Relaxed crystal structures

AgAlS2 (P3m1), relaxed in r2SCAN+rVV10:
{"group": "P3m1", "cell": {"a": 3.501, "c": 6.831}, "sites": [["Ag", "1a", 0, 0, 0], ["Al", "1b", "1/3", "2/3", 0.465], ["S", "1a", 0, 0, 0.6468], ["S", "1c", "2/3", "1/3", 0.2604]]}

Ag2Te2S (C2/m), relaxed in r2SCAN+rVV10:
{"group": "C2/m", "cell": {"a": 17.486, "b": 4.257, "c": 7.186, "beta": 90.81}, "sites": [["Ag", "4i", 0.0667, 0, 0.1145], ["Ag", "4i", 0.3352, 0, 0.3199], ["Te", "4i", 0.0525, 0, 0.6458], ["Te", "4i", 0.2753, 0, 0.6987], ["S", "4i", 0.3653, 0, 0.9591]]}

Ag5Te4 (I4/m), relaxed in r2SCAN+rVV10:
{"group": "I4/m", "cell": {"a": 9.956, "c": 4.319}, "sites": [["Ag", "2a", 0, 0, 0], ["Ag", "8h", 0.3283, 0.3765, 0], ["Te", "8h", 0.0541, 0.284, 0]]}
